Relaxed point defects in PISe2Zn4 (I-42m)

Each is one defect in a periodic cell, named by the atoms that it adds and removes. Nearby atoms may have rearranged, and its site needn't be the most stable one. Unless it was free, the lattice is the bulk crystal's, which may come from another functional.

Zn in place of one P atom (I6P5Se12Zn25, charge -3), relaxed in r2SCAN:
48
Lattice="2.8889 -8.6666 -5.7476 2.8889 8.6666 -5.7476 8.6666 -2.8889 5.7476" pbc="T T T"
Se 8.627 -0.031 -8.684
Se 5.83 -2.945 -8.55
Zn 7.564 -1.683 -7.283
Zn 4.096 1.734 -7.311
Zn 4.15 -4.101 -7.21
I 5.777 -0.046 -5.8
P 8.623 2.838 -5.824
I 5.763 5.655 -5.791
I 5.844 -5.759 -5.722
P 8.702 -2.915 -5.738
I 11.447 -0.009 -5.73
Zn 3.495 -7.904 -4.746
Zn 7.446 -4.144 -4.289
Zn 4.11 -1.723 -4.282
Zn 7.425 1.638 -4.293
Zn 4.085 4.109 -4.279
Zn 9.897 -1.696 -4.232
Zn 13.503 -3.872 -4.071
Se 2.844 -5.811 -2.961
Se 3.025 0.082 -3.003
Se 8.625 -5.82 -2.861
Se 5.754 -2.947 -2.885
Se 8.591 -0.047 -2.878
Se 5.792 2.891 -2.907
Se 11.443 2.881 -2.887
Se 8.662 5.749 -2.893
Se 11.484 -2.911 -2.792
Zn 10.29 1.238 -1.554
Zn 6.925 -7.133 -1.524
Zn 4.433 -4.655 -1.541
Zn 10.295 -4.597 -1.471
Zn 6.923 -1.256 -1.501
Zn 4.607 1.264 -1.51
Zn 7.036 4.583 -1.546
Zn 11.054 -9.985 -1.046
Zn 1.689 -0.384 -0.919
Zn 10.879 4.957 -0.748
P 11.527 0.022 -0.053
P 11.498 -5.839 0.024
I 8.617 -2.913 0.034
P 5.68 -0.076 0.006
I 8.532 2.802 -0.005
Zn 6.917 1.197 1.446
Zn 10.201 -7.019 1.549
Zn 6.849 -4.653 1.524
Zn 4.479 -1.341 1.534
Zn 10.347 -1.193 1.452
Se 8.737 0.128 2.768

Zn in place of one P atom (I6P5Se12Zn25, charge +2, atomic moments summing to 0.5 μB), relaxed in r2SCAN:
48
Lattice="2.8889 -8.6666 -5.7476 2.8889 8.6666 -5.7476 8.6666 -2.8889 5.7476" pbc="T T T"
Se 8.725 -0.099 -8.551
Se 5.707 2.93 -8.56
Se 5.843 -2.94 -8.515
Zn 4.115 -4.153 -7.174
Zn 4.105 1.693 -7.153
Zn 7.475 -1.698 -7.137
P 8.62 2.852 -5.792
I 5.626 -5.942 -5.662
P 8.666 -2.955 -5.681
I 5.781 -0.008 -5.732
P 2.897 2.971 -5.74
Zn 4.129 -1.688 -4.271
Zn 7.405 -4.143 -4.201
Zn 9.859 -1.664 -4.235
Zn 7.427 1.674 -4.241
Zn 4.153 4.132 -4.247
Zn 4.105 -7.474 -3.829
Zn 13.208 -4.132 -3.812
Se 2.934 0.078 -2.953
Se 11.485 2.832 -2.996
Se 8.588 5.713 -2.989
Se 8.665 -5.797 -2.862
Se 5.76 -2.879 -2.864
Se 8.675 0.029 -2.891
Se 5.789 2.917 -2.862
Se 11.52 -2.818 -2.777
Zn 1.228 -1.244 -1.952
Zn 7.032 -7.009 -1.487
Zn 10.298 -4.57 -1.473
Zn 4.552 -4.511 -1.493
Zn 7 -1.19 -1.541
Zn 10.313 1.23 -1.498
Zn 4.562 1.285 -1.479
Zn 6.994 4.542 -1.458
I 8.799 -8.854 -0.058
I 2.731 -2.72 -0.076
P 11.55 -5.774 -0.005
I 8.651 -2.876 -0.012
P 5.819 0.054 -0.037
I 8.833 3.055 0.058
Zn 10.329 -7.047 1.418
Zn 6.969 -4.57 1.385
Zn 4.563 -1.192 1.395
Zn 10.345 -1.197 1.417
Zn 7.006 1.283 1.467
Se 8.722 0.043 2.804
Zn 7.417 -1.68 3.813
Zn 8.664 -2.898 5.732

Zn in place of one P atom (I6P5Se12Zn25, charge -2, atomic moments summing to 0.5 μB), relaxed in r2SCAN:
48
Lattice="2.8889 -8.6666 -5.7476 2.8889 8.6666 -5.7476 8.6666 -2.8889 5.7476" pbc="T T T"
Se 8.682 -0.07 -8.568
Se 5.805 -2.949 -8.541
Zn 4.077 1.701 -7.301
Zn 4.113 -4.091 -7.18
Zn 7.482 -1.723 -7.214
P 8.644 2.816 -5.81
I 5.859 -5.685 -5.7
P 8.717 -2.901 -5.715
I 5.74 -0.039 -5.744
Zn 3.805 -7.923 -4.252
Zn 7.427 1.633 -4.284
Zn 4.093 4.163 -4.307
Zn 7.471 -4.098 -4.23
Zn 13.603 -3.878 -4.177
Zn 4.061 -1.675 -4.192
Zn 9.947 -1.681 -4.242
Se 2.875 -5.826 -2.935
Se 5.749 -2.916 -2.853
Se 11.552 -2.922 -2.858
Se 8.6 -0.06 -2.904
Se 2.922 0.117 -2.881
Se 11.416 2.845 -2.884
Se 5.79 2.925 -2.948
Se 8.643 -5.8 -2.84
Zn 7.032 -7.113 -1.471
Zn 4.475 -4.618 -1.506
Zn 10.331 -4.558 -1.492
Zn 6.936 -1.234 -1.484
Zn 10.231 1.19 -1.535
Zn 4.603 1.312 -1.539
Zn 6.99 4.563 -1.532
Zn 1.366 0.344 -0.861
Zn 11.154 4.419 -0.793
I 2.8 -2.901 -0.128
P 11.533 0.035 -0.052
I 8.784 -8.805 -0.038
I 8.64 -2.89 0.038
P 5.689 -0.009 -0.013
I 8.487 2.798 -0.034
P 11.499 -5.779 0.052
Zn 4.405 -1.275 1.406
Zn 10.265 -7.028 1.543
Zn 6.897 -4.633 1.479
Zn 10.363 -1.141 1.499
Zn 6.922 1.199 1.485
Se 5.681 -2.907 2.747
Se 8.668 0.089 2.834
Zn 7.738 -1.998 3.962

Se in place of one P atom (I16P15Se33Zn64, charge +1), relaxed in r2SCAN:
128
Lattice="0 -11.5555 -11.4951 -11.5555 0 -11.4951 11.5555 0 -11.4951" pbc="T T T"
Zn -1.666 -9.893 -30.201
P 2.885 -8.671 -28.735
Zn -4.103 -9.892 -27.228
Zn 1.675 -9.884 -27.227
Zn -1.667 -7.453 -27.23
Se 0 -8.67 -25.867
Zn -6.962 -10.331 -24.489
Zn -1.22 -10.335 -24.482
Zn 4.545 -10.331 -24.486
Zn -4.554 -7.005 -24.476
Zn 1.224 -7.011 -24.488
Zn -1.225 -4.594 -24.491
I -2.888 -8.666 -22.994
I 2.889 -8.666 -22.994
P -5.778 -5.78 -22.987
P -0.002 -5.794 -22.991
Zn -4.549 -10.333 -21.489
Zn 1.214 -10.339 -21.493
Zn 6.957 -10.336 -21.487
Zn -6.98 -6.982 -21.464
Zn -1.22 -7.009 -21.487
Zn 4.557 -7.002 -21.499
Zn -4.575 -4.577 -21.465
Zn 1.22 -4.598 -21.486
Zn -10.251 -10.244 -21.38
Zn -1.311 -1.317 -21.379
Se 8.651 -11.541 -20.108
Se -5.773 -8.668 -20.117
Se -0.001 -8.672 -20.119
Se 5.775 -8.665 -20.117
Se 11.538 -8.652 -20.106
Se -2.889 -5.784 -20.118
Se 2.893 -5.782 -20.118
Se 8.657 -5.777 -20.119
Se 0.017 -2.907 -20.106
Se 5.78 -2.896 -20.117
Se 2.901 -0.015 -20.108
Zn -7.429 -9.875 -18.724
Zn -1.675 -9.886 -18.748
Zn 4.101 -9.896 -18.745
Zn 1.663 -7.452 -18.744
Zn -9.876 -7.426 -18.721
Zn -4.113 -7.442 -18.732
Zn 7.443 -7.444 -18.731
Zn -7.446 -4.116 -18.734
Zn -1.683 -4.13 -18.723
Zn 4.11 -4.114 -18.733
Zn -4.128 -1.683 -18.723
Zn 1.665 -1.663 -18.706
P 8.66 -2.895 -17.251
I 5.777 -11.554 -17.248
P -2.889 -8.67 -17.246
P 2.891 -8.666 -17.248
P 8.66 -8.664 -17.233
I -5.777 -5.778 -17.248
I 0.002 -5.779 -17.248
I 5.778 -5.779 -17.246
P -2.888 -2.889 -17.239
P 2.892 -2.896 -17.233
I 0 -0.001 -17.243
Zn -4.124 -9.874 -15.758
Zn 1.666 -9.892 -15.772
Zn -7.448 -7.446 -15.75
Zn -1.685 -7.432 -15.758
Zn -9.873 -4.125 -15.758
Zn -7.432 -1.686 -15.757
Zn 4.106 -7.449 -15.747
Zn -4.109 -4.113 -15.748
Zn 1.666 -4.106 -15.733
Zn 7.448 -4.11 -15.746
Zn -1.676 -1.676 -15.731
Zn 4.102 -1.667 -15.735
Se 2.901 -11.545 -14.382
Se -5.783 -8.67 -14.377
Se 0.012 -8.656 -14.383
Se 5.778 -8.662 -14.374
Se -8.668 -5.783 -14.376
Se -2.889 -5.778 -14.373
Se 2.896 -5.779 -14.372
Se 8.661 -5.781 -14.373
Se -5.775 -2.89 -14.375
Se -0.002 -2.889 -14.371
Se 5.776 -2.896 -14.374
Se 11.537 -2.903 -14.387
Se -2.887 -0.003 -14.369
Se 2.887 -0.002 -14.37
Se 8.652 -0.018 -14.386
Zn -1.318 -10.244 -13.101
Zn -10.247 -1.318 -13.101
Zn -4.577 -6.986 -13.019
Zn 1.223 -6.965 -12.995
Zn -6.985 -4.574 -13.017
Zn 4.553 -4.553 -12.979
Zn -1.226 -4.547 -12.99
Zn -4.548 -1.227 -12.991
Zn 1.217 -1.222 -12.989
Zn 6.961 -1.227 -12.996
I -2.88 -8.675 -11.5
I 2.877 -8.678 -11.498
P -5.78 -5.78 -11.498
P -0.001 -5.767 -11.495
I -8.675 -2.881 -11.499
I -2.888 -2.89 -11.499
I 2.889 -2.889 -11.5
I 8.676 -2.882 -11.498
P -5.764 -0.001 -11.494
P -0.002 -0.002 -11.495
P 5.762 -0.004 -11.495
Se 11.551 -0.004 -11.498
Zn -1.222 -6.96 -9.989
Zn -4.559 -4.556 -10.006
Zn 1.22 -4.549 -9.994
Zn -6.958 -1.221 -9.988
Zn -1.217 -1.22 -9.997
Zn 4.549 -1.225 -9.992
Se 2.886 -5.775 -8.624
Se 0 -2.889 -8.625
Se 5.774 -2.892 -8.621
Se -2.887 -0.001 -8.627
Se 2.883 -0.003 -8.627
Zn -1.668 -4.107 -7.252
Zn 1.671 -1.674 -7.252
Zn -4.106 -1.662 -7.25
I -0.004 -5.776 -5.753
P 2.887 -2.89 -5.751
I -5.777 -0.003 -5.754
I 0.001 0 -5.758
Zn -1.668 -1.665 -4.284

Se in place of one I atom (I15P16Se33Zn64, charge -1), relaxed in r2SCAN:
128
Lattice="0 -11.5555 -11.4951 -11.5555 0 -11.4951 11.5555 0 -11.4951" pbc="T T T"
P 0.002 -11.554 -34.465
Se -2.868 -11.544 -31.587
Se -0.007 -8.683 -31.585
Zn -1.485 -10.063 -30.027
P -2.851 -8.705 -28.756
Se 0.001 -11.553 -28.738
P 2.852 -8.704 -28.72
Zn 1.491 -10.066 -27.447
Zn -4.062 -9.879 -27.221
Zn -1.684 -7.486 -27.222
Se 2.875 -11.545 -25.896
Se 0.014 -8.685 -25.896
Se 5.777 -8.676 -25.865
Se 2.883 -5.784 -25.865
Zn 4.542 -10.366 -24.505
Zn -6.989 -10.328 -24.488
Zn -1.212 -10.336 -24.526
Zn -4.564 -7.002 -24.488
Zn 1.189 -7.015 -24.504
Zn -1.23 -4.562 -24.486
I -2.889 -8.669 -22.997
I 2.885 -8.672 -23.004
P -5.775 -5.776 -22.988
P -0.006 -5.781 -22.989
P 5.776 -5.784 -22.992
Zn 7.016 -10.368 -21.471
Zn -4.567 -10.331 -21.49
Zn 1.212 -10.343 -21.499
Zn -6.988 -6.998 -21.486
Zn -1.229 -6.994 -21.489
Zn 4.555 -7.005 -21.495
Zn -4.555 -4.559 -21.488
Zn 1.185 -4.545 -21.472
Zn -10.341 -10.337 -21.45
Zn -1.209 -1.213 -21.448
Se -5.777 -8.664 -20.111
Se -0.004 -8.671 -20.121
Se 5.776 -8.678 -20.123
Se -8.659 -5.778 -20.115
Se -2.889 -5.774 -20.111
Se 2.879 -5.783 -20.126
Se -5.769 -2.894 -20.111
Se 0.014 -2.87 -20.09
Se 2.871 -0.009 -20.091
Zn -7.484 -9.878 -18.753
Zn -9.87 -7.479 -18.755
Zn -1.674 -4.07 -18.751
Zn 4.062 -4.079 -18.752
Zn -4.067 -1.673 -18.751
Zn -1.685 -9.888 -18.745
Zn 4.115 -9.9 -18.731
Zn 7.477 -7.491 -18.747
Zn -4.115 -7.435 -18.725
Zn 1.657 -7.44 -18.728
Zn -7.435 -4.114 -18.728
Zn 1.492 -1.482 -18.53
I 5.778 -5.779 -17.27
P 2.851 -2.853 -17.262
P -2.891 -8.666 -17.237
P 2.889 -8.669 -17.246
I -5.776 -5.776 -17.232
I 0 -5.773 -17.247
P -8.662 -2.892 -17.236
P -2.849 -2.851 -17.223
I -5.769 -0.002 -17.247
Zn -1.485 -1.491 -15.948
Zn 4.115 -7.443 -15.755
Zn 7.442 -4.116 -15.756
Zn -4.116 -9.894 -15.75
Zn 1.682 -9.886 -15.737
Zn -7.487 -7.491 -15.731
Zn -1.662 -7.441 -15.749
Zn -9.889 -4.12 -15.749
Zn -4.061 -4.069 -15.729
Zn 1.681 -4.067 -15.727
Zn -7.434 -1.669 -15.745
Zn 4.074 -1.691 -15.729
Se 0.005 -8.668 -14.37
Se 5.781 -8.666 -14.381
Se -2.88 -5.779 -14.368
Se 2.895 -5.775 -14.381
Se 8.662 -5.783 -14.378
Se -5.772 -2.887 -14.368
Se -0.009 -2.869 -14.397
Se 5.778 -2.893 -14.377
Se -8.665 -0.004 -14.367
Se -2.867 -0.015 -14.397
Zn -1.212 -10.339 -12.981
Zn -4.555 -7.007 -12.992
Zn 1.233 -6.991 -12.992
Zn -7 -4.56 -12.994
Zn 4.558 -4.559 -12.99
Zn -1.189 -4.541 -13.008
Zn -10.341 -1.219 -12.979
Zn -4.541 -1.193 -13.008
Zn 1.219 -1.21 -13.031
Zn 6.997 -1.228 -12.989
I -2.882 -8.667 -11.502
I 2.896 -8.665 -11.504
P 0.005 -5.778 -11.495
I -8.668 -2.891 -11.503
I -2.889 -2.892 -11.507
I 2.893 -2.886 -11.502
I 8.669 -2.888 -11.504
P -5.779 -0.001 -11.494
P -0.001 0 -11.512
P 5.78 -0.003 -11.493
Zn -1.185 -7.01 -9.975
Zn -4.562 -4.563 -9.994
Zn 1.23 -4.561 -9.998
Zn -7.016 -1.193 -9.978
Zn -1.215 -1.22 -10.011
Zn 4.573 -1.229 -9.991
Se -2.888 -5.786 -8.629
Se -5.786 -2.889 -8.63
Se 0 -2.891 -8.629
Se -2.89 -0.005 -8.632
Se 2.888 -0.006 -8.627
Zn -1.669 -4.125 -7.243
Zn -4.125 -1.669 -7.244
Zn 1.674 -1.681 -7.246
I 0.001 -5.786 -5.758
P -2.894 -2.893 -5.757
I -5.782 -0.003 -5.758
I 0 -0.003 -5.758
Zn -1.68 -1.68 -4.249
Se -0.003 -2.889 -2.876
Se -2.885 -0.003 -2.875
